Relaxed surfaces of GeSe2Cs (C2/m)

Miller indices refer to the conventional cell with roughly a = 16.2 Å, b = 7.3 Å, c = 4.9 Å, beta = 102.1°. A slab's termination, or an adsorbate's site, needn't be the most stable one. Unless it was free, the lattice is the bulk crystal's, which may come from another functional.

A (100) slab (4 Cs, 4 Ge and 8 Se atoms), relaxed in r2SCAN+rVV10:
16
Lattice="4.7265 0 0 0 7.3141 0 0 0 30.454" pbc="T T F"
Se 2.849 0 8.125
Cs 2.261 3.657 8.733
Ge 3.326 0 10.315
Se 4.713 1.834 11.158
Se 4.713 5.48 11.158
Ge 1.424 0 11.893
Cs 2.373 3.657 13.72
Se 1.931 0 14.093
Se 4.678 3.657 16.361
Cs 4.236 0 16.734
Ge 0.459 3.657 18.561
Se 1.896 1.823 19.296
Se 1.896 5.491 19.296
Ge 3.283 3.657 20.139
Cs 4.348 0 21.721
Se 3.76 3.657 22.329
